Relaxed structures from a DFT study of the hcp Ru(0001) / 7.2 C atoms per nm² / CsCl-type RuAl(110) junction

They can include metastable forms and reference structures, such as a clean host or a free molecule. Learned potentials proposed many of the starting structures, and made any amorphous part.

The stack (Al40C7Ru114), relaxed in r2SCAN under constraints:
161
Lattice="7.2308 0 0 2.4954 13.5277 0 0 0 33" pbc="T T F"
Ru 4.129 0.6 6.5
Ru 6.705 1.501 6.5
Ru 2.051 2.403 6.5
Ru 4.628 3.305 6.5
Ru 7.204 4.207 6.5
Ru 2.55 5.109 6.5
Ru 5.127 6.011 6.5
Ru 7.703 6.913 6.5
Ru 3.049 7.814 6.5
Ru 5.626 8.716 6.5
Ru 8.202 9.618 6.5
Ru 3.548 10.52 6.5
Ru 6.125 11.422 6.5
Ru 8.702 12.324 6.5
Ru 4.047 13.226 6.5
Ru 7.23 0.002 8.614
Ru 2.576 0.903 8.614
Ru 5.153 1.805 8.614
Ru 7.729 2.707 8.614
Ru 3.075 3.609 8.614
Ru 5.652 4.511 8.614
Ru 8.228 5.413 8.614
Ru 3.574 6.315 8.614
Ru 6.151 7.216 8.614
Ru 8.727 8.118 8.614
Ru 4.073 9.02 8.614
Ru 6.65 9.922 8.614
Ru 9.227 10.824 8.614
Ru 4.572 11.726 8.614
Ru 7.149 12.628 8.614
Ru 4.137 0.602 10.72
Ru 6.711 1.508 10.69
Ru 2.062 2.405 10.721
Ru 4.626 3.308 10.704
Ru 7.208 4.21 10.71
Ru 2.546 5.105 10.707
Ru 5.129 6.014 10.71
Ru 7.692 6.918 10.728
Ru 3.048 7.826 10.746
Ru 5.611 8.713 10.738
Ru 8.187 9.616 10.716
Ru 3.537 10.516 10.734
Ru 6.124 11.399 10.695
Ru 8.7 12.318 10.724
Ru 4.044 13.23 10.669
Ru 4.579 11.75 12.743
Ru 0.047 0.016 12.79
Ru 2.583 0.876 12.801
Ru 5.217 1.812 12.806
Ru 0.519 2.715 12.829
Ru 3.111 3.598 12.843
Ru 7.119 12.578 12.799
Ru 5.676 4.521 12.854
Ru 8.201 5.372 12.862
Ru 3.656 6.259 12.88
Ru 6.093 7.188 12.859
Ru 8.653 8.189 12.885
Ru 4.037 9.092 12.889
Ru 6.595 9.92 12.908
Ru 9.2 10.79 12.881
C 2.056 6.635 14.093
C 2.923 10.073 14.623
Ru 4.271 0.546 14.839
Ru 6.7 1.393 14.927
Ru 2.152 2.378 14.935
Ru 4.591 3.192 14.947
Ru 8.716 12.356 14.894
Ru 3.974 13.094 14.948
Ru 7.274 4.211 15.046
Ru 5.619 8.623 14.95
Ru 2.635 5.02 15.099
Ru 5.142 6.073 15.119
Ru 7.592 7.006 15.092
Ru 3.016 8.044 15.145
Ru 5.708 11.151 15.083
Ru 8.058 9.711 15.156
C 3.649 10.985 15.478
C 2.769 0.645 16.028
C 0.556 2.542 16.085
C 5.566 4.393 16.098
C 7.354 11.602 16.075
Ru 4.124 9.734 17.146
Ru 4.023 4.586 17.347
Ru 1.676 6.251 17.29
Ru 6.504 7.948 17.277
Ru 6.364 12.983 17.331
Al 6.287 0.297 17.437
Ru 1.458 1.187 17.392
Al 3.939 2.026 17.447
Ru 6.34 2.897 17.39
Al 4.07 7.166 17.385
Al 1.701 8.755 17.43
Ru 8.814 11.303 17.403
Al 1.63 3.782 17.497
Al 3.956 12.157 17.515
Al 6.529 5.516 17.553
Al 6.454 10.393 17.576
Ru 5.151 1.182 19.506
Ru 2.774 2.881 19.526
Ru 7.628 4.573 19.55
Ru 5.229 6.29 19.521
Al 7.673 7.103 19.549
Ru 2.859 7.954 19.496
Al 5.248 8.808 19.537
Ru 5.242 11.334 19.542
Ru 2.817 13.024 19.536
Al 2.741 0.339 19.601
Al 7.567 2.041 19.626
Al 5.19 3.738 19.618
Al 2.815 5.428 19.571
Ru 7.678 9.61 19.552
Al 2.859 10.467 19.554
Al 7.65 12.163 19.587
Al 6.369 0.34 21.677
Ru 1.563 1.187 21.698
Al 3.981 2.031 21.675
Ru 6.392 2.88 21.698
Al 1.584 3.723 21.685
Ru 3.994 4.575 21.689
Al 6.411 5.419 21.676
Ru 1.603 6.262 21.68
Al 4.019 7.109 21.677
Ru 6.439 7.949 21.681
Al 1.637 8.787 21.679
Ru 4.043 9.639 21.677
Al 6.454 10.484 21.677
Ru 8.865 11.322 21.686
Al 4.039 12.178 21.681
Ru 6.458 13.02 21.69
Al 2.769 0.342 23.803
Ru 5.184 1.187 23.803
Al 7.6 2.033 23.803
Ru 2.785 2.878 23.803
Al 5.2 3.724 23.803
Ru 7.616 4.569 23.803
Al 2.8 5.415 23.803
Ru 5.216 6.26 23.803
Al 7.632 7.106 23.803
Ru 2.816 7.951 23.803
Al 5.232 8.797 23.803
Ru 7.648 9.642 23.803
Al 2.832 10.487 23.803
Ru 5.248 11.333 23.803
Al 7.664 12.178 23.803
Ru 2.848 13.024 23.803
Al 6.384 0.342 25.934
Ru 1.569 1.187 25.934
Al 3.984 2.033 25.934
Ru 6.4 2.878 25.934
Al 1.585 3.724 25.934
Ru 4 4.569 25.934
Al 6.416 5.415 25.934
Ru 1.601 6.26 25.934
Al 4.016 7.106 25.934
Ru 6.432 7.951 25.934
Al 8.847 8.797 25.934
Ru 4.032 9.642 25.934
Al 6.448 10.487 25.934
Ru 8.863 11.333 25.934
Al 4.048 12.178 25.934
Ru 6.464 13.024 25.934

The stack (Al39C7Ru114), relaxed in r2SCAN under constraints:
160
Lattice="7.2308 0 0 2.4954 13.5277 0 0 0 33" pbc="T T F"
Ru 4.129 0.6 6.5
Ru 6.705 1.501 6.5
Ru 2.051 2.403 6.5
Ru 4.628 3.305 6.5
Ru 7.204 4.207 6.5
Ru 2.55 5.109 6.5
Ru 5.127 6.011 6.5
Ru 7.703 6.913 6.5
Ru 3.049 7.814 6.5
Ru 5.626 8.716 6.5
Ru 8.202 9.618 6.5
Ru 3.548 10.52 6.5
Ru 6.125 11.422 6.5
Ru 8.702 12.324 6.5
Ru 4.047 13.226 6.5
Ru 7.23 0.002 8.614
Ru 2.576 0.903 8.614
Ru 5.153 1.805 8.614
Ru 7.729 2.707 8.614
Ru 3.075 3.609 8.614
Ru 5.652 4.511 8.614
Ru 8.228 5.413 8.614
Ru 3.574 6.315 8.614
Ru 6.151 7.216 8.614
Ru 8.727 8.118 8.614
Ru 4.073 9.02 8.614
Ru 6.65 9.922 8.614
Ru 9.227 10.824 8.614
Ru 4.572 11.726 8.614
Ru 7.149 12.628 8.614
Ru 4.131 0.603 10.689
Ru 6.71 1.511 10.747
Ru 2.055 2.396 10.713
Ru 4.641 3.301 10.747
Ru 7.198 4.202 10.726
Ru 2.551 5.11 10.724
Ru 5.125 6.011 10.693
Ru 7.69 6.912 10.726
Ru 3.045 7.81 10.713
Ru 5.607 8.702 10.711
Ru 8.199 9.628 10.715
Ru 3.538 10.522 10.703
Ru 6.125 11.429 10.718
Ru 8.706 12.325 10.728
Ru 4.047 13.235 10.727
Ru 0.016 0.008 12.823
Ru 3.078 3.622 12.823
Ru 1.003 5.423 12.822
Ru 3.581 6.316 12.847
Ru 8.709 8.116 12.789
Ru 4.028 9.039 12.822
Ru 6.614 9.882 12.786
Ru 4.541 11.719 12.819
Ru 7.163 12.667 12.828
Ru 2.612 0.915 12.876
Ru 5.173 1.793 12.887
Ru 0.539 2.728 12.871
Ru 5.672 4.539 12.854
Ru 6.133 7.205 12.884
Ru 9.225 10.844 12.887
Ru 6.198 11.398 14.817
Ru 4.737 3.274 14.93
Ru 2.936 7.756 14.932
Ru 8.101 9.64 14.9
Ru 4.147 0.656 14.982
Ru 6.724 1.562 14.955
Ru 2.071 2.333 15.01
Ru 7.14 4.189 14.98
Ru 2.601 5.158 14.966
Ru 5.123 6.062 14.986
Ru 7.646 7.024 14.987
Ru 5.603 8.652 14.961
Ru 4.147 13.233 14.993
Ru 3.502 10.561 15.063
Ru 8.626 12.283 15.074
C 3.158 3.565 16.087
C 8.143 5.441 16.095
C 3.897 8.947 16.086
C 4.78 11.742 16.142
C 2.61 13.521 16.125
C 7.775 10.876 16.441
Ru 2.006 9.28 17.233
Ru 6.602 5.762 17.332
Ru 4.363 7.53 17.339
Al 6.79 8.379 17.349
Ru 6.381 12.229 17.261
Al 1.483 1.316 17.4
Ru 3.919 2.278 17.411
Al 6.404 3.175 17.371
Ru 1.664 4.035 17.377
Al 4.181 4.951 17.437
Ru 6.183 0.692 17.493
Al 1.9 6.721 17.479
Al 4.401 10.307 17.635
Al 9.174 11.775 17.645
C 4.361 0.357 18.248
Ru 2.895 0.645 19.496
Ru 0.508 2.377 19.485
Ru 5.348 4.109 19.515
Ru 2.979 5.793 19.519
Ru 7.832 7.54 19.483
Ru 5.452 9.179 19.53
Al 2.913 3.251 19.617
Al 7.769 4.956 19.593
Al 5.42 6.637 19.597
Al 3.032 8.326 19.559
Al 7.835 10.047 19.573
Ru 2.992 10.866 19.617
Ru 7.78 12.596 19.629
Al 5.398 11.67 19.721
Al 2.959 13.4 19.66
Al 5.338 1.652 19.751
Al 1.695 1.577 21.712
Ru 4.105 2.42 21.739
Al 6.555 3.262 21.698
Ru 1.735 4.109 21.704
Al 4.16 4.951 21.699
Ru 6.579 5.796 21.703
Al 1.764 6.641 21.683
Ru 4.182 7.484 21.706
Al 6.613 8.321 21.706
Ru 1.79 9.164 21.714
Al 4.221 10.013 21.734
Ru 6.635 10.847 21.732
Ru 4.199 12.561 21.735
Ru 6.532 0.724 21.757
Al 9.027 11.715 21.762
Al 6.599 13.403 21.76
Ru 2.926 0.72 23.843
Al 5.341 1.565 23.843
Ru 0.526 2.411 23.843
Al 2.942 3.256 23.843
Ru 5.357 4.102 23.843
Al 7.773 4.947 23.843
Ru 2.958 5.793 23.843
Al 5.373 6.638 23.843
Ru 7.789 7.484 23.843
Al 2.974 8.329 23.843
Ru 5.389 9.175 23.843
Al 7.805 10.02 23.843
Ru 2.99 10.866 23.843
Al 5.405 11.711 23.843
Ru 7.821 12.557 23.843
Al 3.006 13.402 23.843
Ru 6.541 0.72 25.975
Al 1.726 1.565 25.975
Ru 4.141 2.411 25.975
Al 6.557 3.256 25.975
Ru 1.742 4.102 25.975
Al 4.157 4.947 25.975
Ru 6.573 5.793 25.975
Al 1.758 6.638 25.975
Ru 4.173 7.484 25.975
Al 6.589 8.329 25.975
Ru 1.774 9.175 25.975
Al 4.189 10.02 25.975
Ru 6.605 10.866 25.975
Al 9.021 11.711 25.975
Ru 4.205 12.557 25.975
Al 6.621 13.402 25.975

The stack (Al39C7Ru114), relaxed in r2SCAN under constraints:
160
Lattice="7.2308 0 0 2.4954 13.5277 0 0 0 33" pbc="T T F"
Ru 4.129 0.6 6.5
Ru 6.705 1.501 6.5
Ru 2.051 2.403 6.5
Ru 4.628 3.305 6.5
Ru 7.204 4.207 6.5
Ru 2.55 5.109 6.5
Ru 5.127 6.011 6.5
Ru 7.703 6.913 6.5
Ru 3.049 7.814 6.5
Ru 5.626 8.716 6.5
Ru 8.202 9.618 6.5
Ru 3.548 10.52 6.5
Ru 6.125 11.422 6.5
Ru 8.702 12.324 6.5
Ru 4.047 13.226 6.5
Ru 7.23 0.002 8.614
Ru 2.576 0.903 8.614
Ru 5.153 1.805 8.614
Ru 7.729 2.707 8.614
Ru 3.075 3.609 8.614
Ru 5.652 4.511 8.614
Ru 8.228 5.413 8.614
Ru 3.574 6.315 8.614
Ru 6.151 7.216 8.614
Ru 8.727 8.118 8.614
Ru 4.073 9.02 8.614
Ru 6.65 9.922 8.614
Ru 9.227 10.824 8.614
Ru 4.572 11.726 8.614
Ru 7.149 12.628 8.614
Ru 4.117 0.604 10.739
Ru 6.704 1.503 10.727
Ru 2.054 2.395 10.738
Ru 4.615 3.319 10.729
Ru 7.194 4.194 10.708
Ru 2.553 5.108 10.72
Ru 5.124 6.002 10.706
Ru 7.7 6.907 10.734
Ru 3.059 7.81 10.693
Ru 5.632 8.721 10.726
Ru 8.197 9.628 10.689
Ru 3.558 10.527 10.734
Ru 6.124 11.425 10.712
Ru 8.704 12.331 10.726
Ru 4.055 13.232 10.704
Ru 5.119 1.82 12.832
Ru 7.725 2.717 12.83
Ru 8.214 5.365 12.827
Ru 3.57 6.314 12.85
Ru 6.117 7.218 12.802
Ru 1.525 8.158 12.787
Ru 4.107 9.004 12.816
Ru 1.999 10.829 12.82
Ru 7.164 12.645 12.832
Ru 2.53 13.52 12.84
Ru 2.575 0.928 12.937
Ru 3.037 3.624 12.852
Ru 5.649 4.522 12.91
Ru 6.669 9.911 12.865
Ru 4.607 11.746 12.855
Ru 7.801 6.891 14.789
Ru 6.623 1.409 14.884
Ru 4.598 3.387 14.911
Ru 3.032 7.778 14.927
Ru 8.211 9.557 14.944
Ru 3.658 10.52 14.942
Ru 7.159 4.255 15.047
Ru 2.517 5.204 14.961
Ru 5.084 5.973 15.025
Ru 6.096 11.372 14.965
Ru 8.783 12.357 14.97
Ru 4.091 13.255 14.979
Ru 4.108 0.748 15.068
Ru 5.783 8.651 15.072
Ru 2.133 2.414 15.15
C 7.513 2.569 16.071
C 4.2 8.851 16.123
C 2.044 10.744 16.071
C 7.075 12.614 16.074
C 6.438 6.952 16.206
C 3.504 2.169 16.848
Ru 5.62 2.601 17.205
Ru 3.351 4.215 17.184
Ru 8.111 6.015 17.182
Ru 0.838 1.034 17.297
Ru 7.793 11.119 17.342
Ru 5.56 12.875 17.343
Al 5.678 5.231 17.427
Al 3.266 6.835 17.379
Al 7.629 8.461 17.36
Ru 2.874 9.436 17.375
Al 5.419 10.15 17.393
Al 3.186 12.007 17.43
Al 5.681 0.159 17.478
Al 0.902 3.658 17.578
C 2.916 1.399 17.918
Ru 4.311 0.973 19.402
Ru 2.03 2.598 19.426
Ru 1.925 7.708 19.399
Al 6.773 1.813 19.534
Al 4.419 3.503 19.519
Ru 6.801 4.35 19.485
Al 2.001 5.178 19.511
Ru 4.381 6.017 19.455
Al 6.785 6.867 19.533
Al 4.327 8.542 19.539
Ru 6.726 9.403 19.474
Ru 4.347 11.066 19.459
Ru 9.207 12.796 19.505
Al 1.878 0.057 19.614
Al 1.906 10.266 19.602
Al 6.766 11.955 19.578
Al 5.522 0.105 21.643
Ru 0.711 0.956 21.644
Al 3.141 1.787 21.641
Ru 5.549 2.634 21.624
Al 0.737 3.481 21.634
Ru 3.146 4.318 21.624
Al 5.567 5.175 21.644
Ru 7.981 6.009 21.636
Al 3.142 6.871 21.608
Ru 5.56 7.702 21.628
Al 7.979 8.535 21.617
Ru 3.153 9.396 21.646
Al 5.557 10.239 21.641
Al 3.184 11.933 21.639
Ru 5.605 12.782 21.649
Ru 7.986 11.093 21.662
Al 1.908 0.1 23.755
Ru 4.323 0.945 23.755
Al 6.739 1.791 23.755
Ru 1.924 2.636 23.755
Al 4.339 3.482 23.755
Ru 6.755 4.327 23.755
Al 1.94 5.173 23.755
Ru 4.355 6.018 23.755
Al 6.771 6.864 23.755
Ru 1.956 7.709 23.755
Al 4.371 8.555 23.755
Ru 6.787 9.4 23.755
Al 1.972 10.246 23.755
Ru 4.387 11.091 23.755
Al 6.803 11.937 23.755
Ru 9.218 12.782 23.755
Al 5.523 0.1 25.887
Ru 0.708 0.945 25.887
Al 3.123 1.791 25.887
Ru 5.539 2.636 25.887
Al 0.724 3.482 25.887
Ru 3.139 4.327 25.887
Al 5.555 5.173 25.887
Ru 7.971 6.018 25.887
Al 3.155 6.864 25.887
Ru 5.571 7.709 25.887
Al 7.987 8.555 25.887
Ru 3.171 9.4 25.887
Al 5.587 10.246 25.887
Ru 8.003 11.091 25.887
Al 3.187 11.937 25.887
Ru 5.603 12.782 25.887

The stack (Al40C7Ru115), relaxed in r2SCAN under constraints:
162
Lattice="7.2308 0 0 2.4954 13.5277 0 0 0 33" pbc="T T F"
Ru 4.129 0.6 6.5
Ru 6.705 1.501 6.5
Ru 2.051 2.403 6.5
Ru 4.628 3.305 6.5
Ru 7.204 4.207 6.5
Ru 2.55 5.109 6.5
Ru 5.127 6.011 6.5
Ru 7.703 6.913 6.5
Ru 3.049 7.814 6.5
Ru 5.626 8.716 6.5
Ru 8.202 9.618 6.5
Ru 3.548 10.52 6.5
Ru 6.125 11.422 6.5
Ru 8.702 12.324 6.5
Ru 4.047 13.226 6.5
Ru 7.23 0.002 8.614
Ru 2.576 0.903 8.614
Ru 5.153 1.805 8.614
Ru 7.729 2.707 8.614
Ru 3.075 3.609 8.614
Ru 5.652 4.511 8.614
Ru 8.228 5.413 8.614
Ru 3.574 6.315 8.614
Ru 6.151 7.216 8.614
Ru 8.727 8.118 8.614
Ru 4.073 9.02 8.614
Ru 6.65 9.922 8.614
Ru 9.227 10.824 8.614
Ru 4.572 11.726 8.614
Ru 7.149 12.628 8.614
Ru 4.128 0.607 10.713
Ru 6.706 1.513 10.737
Ru 2.045 2.405 10.733
Ru 4.628 3.304 10.748
Ru 7.202 4.207 10.733
Ru 5.128 6 10.74
Ru 7.691 6.886 10.717
Ru 3.049 7.795 10.704
Ru 5.62 8.696 10.703
Ru 8.201 9.616 10.7
Ru 3.556 10.522 10.691
Ru 6.125 11.439 10.714
Ru 8.7 12.345 10.687
Ru 4.048 13.248 10.712
Ru 2.546 5.104 10.752
Ru 7.231 0.005 12.84
Ru 8.711 8.075 12.766
Ru 4.068 8.985 12.803
Ru 6.624 9.89 12.761
Ru 9.225 10.863 12.762
Ru 4.567 11.732 12.787
Ru 7.184 12.653 12.838
Ru 2.625 0.924 12.906
Ru 5.149 1.814 12.873
Ru 0.519 2.741 12.899
Ru 3.078 3.622 12.867
Ru 5.653 4.522 12.894
Ru 8.225 5.412 12.921
Ru 3.56 6.313 12.857
Ru 6.141 7.22 12.886
Ru 8.22 9.516 14.799
Ru 3.004 7.832 14.882
Ru 3.57 10.44 14.864
Ru 6.134 11.319 14.903
Ru 4.133 13.209 14.949
Ru 6.782 1.541 14.987
Ru 2.006 2.406 15.025
Ru 4.658 3.395 15.02
Ru 7.189 4.326 15.044
Ru 5.157 6.048 15.001
Ru 7.655 6.903 15.003
Ru 5.509 8.596 14.999
Ru 8.738 12.247 15.036
Ru 4.128 0.532 15.083
Ru 2.502 5.268 15.057
C 2.944 3.691 16.14
C 2.042 10.542 16.102
C 5.182 1.848 16.155
C 6.78 9.57 16.169
C 4.619 11.478 16.213
C 2.662 13.524 16.201
C 7.127 12.435 16.261
Ru 3.881 7.382 17.238
Ru 6.323 5.679 17.308
Ru 1.424 4.011 17.401
Ru 8.52 9.186 17.448
Ru 3.77 2.354 17.496
Al 1.453 6.593 17.477
Al 3.762 9.888 17.548
Ru 6.112 0.677 17.576
Al 1.332 1.534 17.617
Al 6.244 3.24 17.574
Al 3.905 4.955 17.589
Al 6.18 8.175 17.609
Ru 6.173 10.945 17.56
Ru 3.768 12.564 17.634
Al 8.583 11.679 17.756
Al 6.129 13.435 17.77
Ru 4.998 4.068 19.645
Ru 2.602 5.762 19.597
Al 5.021 6.591 19.636
Ru 7.438 7.428 19.613
Al 2.611 8.265 19.617
Ru 5.006 9.132 19.61
Ru 2.506 0.711 19.747
Ru 7.365 2.372 19.662
Al 2.555 3.24 19.717
Al 7.416 4.906 19.66
Al 7.414 9.963 19.734
Ru 2.615 10.81 19.675
Ru 7.411 12.531 19.746
Al 4.934 1.547 19.787
Al 5.009 11.668 19.82
Al 2.579 13.369 19.837
Al 1.323 1.542 21.847
Ru 3.747 2.393 21.842
Al 6.175 3.226 21.818
Ru 1.355 4.076 21.809
Al 3.773 4.918 21.797
Ru 6.189 5.751 21.798
Al 1.379 6.593 21.794
Ru 3.789 7.437 21.786
Al 6.205 8.273 21.79
Ru 8.625 9.113 21.811
Al 3.805 9.964 21.818
Ru 6.218 10.801 21.846
Al 8.633 11.658 21.838
Ru 6.141 0.693 21.866
Ru 3.812 12.511 21.867
Al 6.221 13.366 21.858
Ru 2.537 0.681 23.945
Al 4.953 1.526 23.945
Ru 7.368 2.372 23.945
Al 2.553 3.217 23.945
Ru 4.969 4.063 23.945
Al 7.384 4.908 23.945
Ru 2.569 5.754 23.945
Al 4.985 6.599 23.945
Ru 7.4 7.445 23.945
Al 2.585 8.29 23.945
Ru 5.001 9.136 23.945
Al 7.416 9.981 23.945
Ru 2.601 10.827 23.945
Al 5.017 11.672 23.945
Ru 7.432 12.518 23.945
Al 2.617 13.363 23.945
Ru 6.153 0.681 26.076
Al 1.337 1.526 26.076
Ru 3.753 2.372 26.076
Al 6.169 3.217 26.076
Ru 1.353 4.063 26.076
Al 3.769 4.908 26.076
Ru 6.185 5.754 26.076
Al 1.369 6.599 26.076
Ru 3.785 7.445 26.076
Al 6.2 8.29 26.076
Ru 8.616 9.136 26.076
Al 3.801 9.981 26.076
Ru 6.216 10.827 26.076
Al 8.632 11.672 26.076
Ru 3.817 12.518 26.076
Al 6.232 13.363 26.076

The stack (Al40C7Ru115), relaxed in r2SCAN under constraints:
162
Lattice="7.2308 0 0 2.4954 13.5277 0 0 0 33" pbc="T T F"
Ru 4.129 0.6 6.5
Ru 6.705 1.501 6.5
Ru 2.051 2.403 6.5
Ru 4.628 3.305 6.5
Ru 7.204 4.207 6.5
Ru 2.55 5.109 6.5
Ru 5.127 6.011 6.5
Ru 7.703 6.913 6.5
Ru 3.049 7.814 6.5
Ru 5.626 8.716 6.5
Ru 8.202 9.618 6.5
Ru 3.548 10.52 6.5
Ru 6.125 11.422 6.5
Ru 8.702 12.324 6.5
Ru 4.047 13.226 6.5
Ru 7.23 0.002 8.614
Ru 2.576 0.903 8.614
Ru 5.153 1.805 8.614
Ru 7.729 2.707 8.614
Ru 3.075 3.609 8.614
Ru 5.652 4.511 8.614
Ru 8.228 5.413 8.614
Ru 3.574 6.315 8.614
Ru 6.151 7.216 8.614
Ru 8.727 8.118 8.614
Ru 4.073 9.02 8.614
Ru 6.65 9.922 8.614
Ru 9.227 10.824 8.614
Ru 4.572 11.726 8.614
Ru 7.149 12.628 8.614
Ru 4.116 0.58 10.731
Ru 6.71 1.482 10.714
Ru 2.033 2.394 10.699
Ru 4.623 3.3 10.718
Ru 7.21 4.197 10.702
Ru 2.548 5.102 10.706
Ru 5.135 6.026 10.678
Ru 7.722 6.92 10.719
Ru 3.05 7.839 10.699
Ru 5.633 8.727 10.732
Ru 8.203 9.624 10.734
Ru 3.546 10.525 10.723
Ru 6.123 11.429 10.716
Ru 8.7 12.321 10.728
Ru 4.031 13.218 10.735
Ru 5.167 1.777 12.772
Ru 3.021 3.568 12.804
Ru 5.668 4.542 12.759
Ru 1.009 5.402 12.805
Ru 3.578 6.339 12.774
Ru 6.225 7.251 12.802
Ru 4.084 9.048 12.84
Ru 2.522 0.969 12.883
Ru 7.697 2.689 12.87
Ru 1.523 8.11 12.861
Ru 6.662 9.925 12.855
Ru 2.026 10.834 12.901
Ru 4.528 11.676 12.9
Ru 7.221 12.578 12.923
Ru 9.664 13.522 12.897
C 5.613 12.973 14.126
Ru 5.127 6.161 14.746
Ru 4.628 3.19 14.783
Ru 2.734 5.09 14.877
Ru 3.032 7.694 14.946
Ru 6.661 1.499 14.959
Ru 7.142 4.2 14.956
Ru 7.739 6.906 14.988
Ru 5.749 8.651 14.972
Ru 8.132 9.518 14.965
Ru 1.871 2.451 15.127
Ru 3.608 10.502 15.12
Ru 6.177 11.34 15.121
Ru 3.916 13.308 15.13
Ru 8.722 12.395 15.19
Ru 4.151 0.684 15.28
C 1.245 5.229 16.067
C 4.139 8.775 16.118
C 3.495 2.474 16.205
C 9.101 10.664 16.159
Al 5.105 4.713 16.547
Ru 0.127 0.607 17.339
Ru 5.094 12.425 17.349
Al 7.397 3.058 17.428
Al 2.473 6.571 17.448
Ru 4.92 7.32 17.385
Ru 2.602 9.111 17.416
Ru 7.494 10.765 17.392
Ru 4.957 2.343 17.526
Ru 2.57 4.029 17.475
Al 7.368 8.202 17.468
Al 2.474 1.351 17.637
Ru 7.304 5.617 17.553
Al 5.098 9.962 17.583
Al 7.475 13.277 17.565
Al 2.731 11.719 17.681
C 4.496 4.248 18.396
C 5.336 5.457 18.38
Ru 3.735 0.583 19.647
Ru 1.267 2.313 19.627
Ru 3.736 5.698 19.646
Ru 1.413 7.379 19.601
Ru 6.241 9.084 19.603
Al 6.144 1.401 19.708
Ru 6.126 3.99 19.663
Al 1.321 4.837 19.722
Al 3.812 8.271 19.682
Al 8.644 9.912 19.689
Ru 3.839 10.768 19.652
Al 6.239 11.606 19.661
Ru 8.644 12.443 19.654
Al 3.826 13.301 19.674
Al 3.644 3.03 19.837
Al 6.257 6.643 19.824
Ru 0.127 0.6 21.812
Al 2.526 1.45 21.809
Ru 4.96 2.297 21.819
Al 7.374 3.134 21.841
Ru 2.544 4.01 21.817
Ru 7.378 5.676 21.819
Al 2.543 6.552 21.837
Ru 4.965 7.383 21.805
Al 7.411 8.228 21.803
Ru 2.593 9.078 21.805
Al 5.017 9.909 21.8
Ru 7.42 10.759 21.8
Al 2.607 11.602 21.806
Ru 5.022 12.443 21.804
Al 7.434 13.291 21.813
Al 4.961 4.842 21.858
Ru 3.736 0.612 23.935
Al 6.152 1.458 23.935
Ru 1.336 2.303 23.935
Al 3.752 3.149 23.935
Ru 6.168 3.994 23.935
Al 1.352 4.84 23.935
Ru 3.768 5.685 23.935
Al 6.184 6.531 23.935
Ru 1.368 7.376 23.935
Al 3.784 8.222 23.935
Ru 6.2 9.067 23.935
Al 8.615 9.913 23.935
Ru 3.8 10.758 23.935
Al 6.216 11.604 23.935
Ru 8.631 12.449 23.935
Al 3.816 13.294 23.935
Ru 0.121 0.612 26.066
Al 2.536 1.458 26.066
Ru 4.952 2.303 26.066
Al 7.367 3.149 26.066
Ru 2.552 3.994 26.066
Al 4.968 4.84 26.066
Ru 7.383 5.685 26.066
Al 2.568 6.531 26.066
Ru 4.984 7.376 26.066
Al 7.399 8.222 26.066
Ru 2.584 9.067 26.066
Al 5 9.913 26.066
Ru 7.415 10.758 26.066
Al 2.6 11.604 26.066
Ru 5.016 12.449 26.066
Al 7.431 13.294 26.066
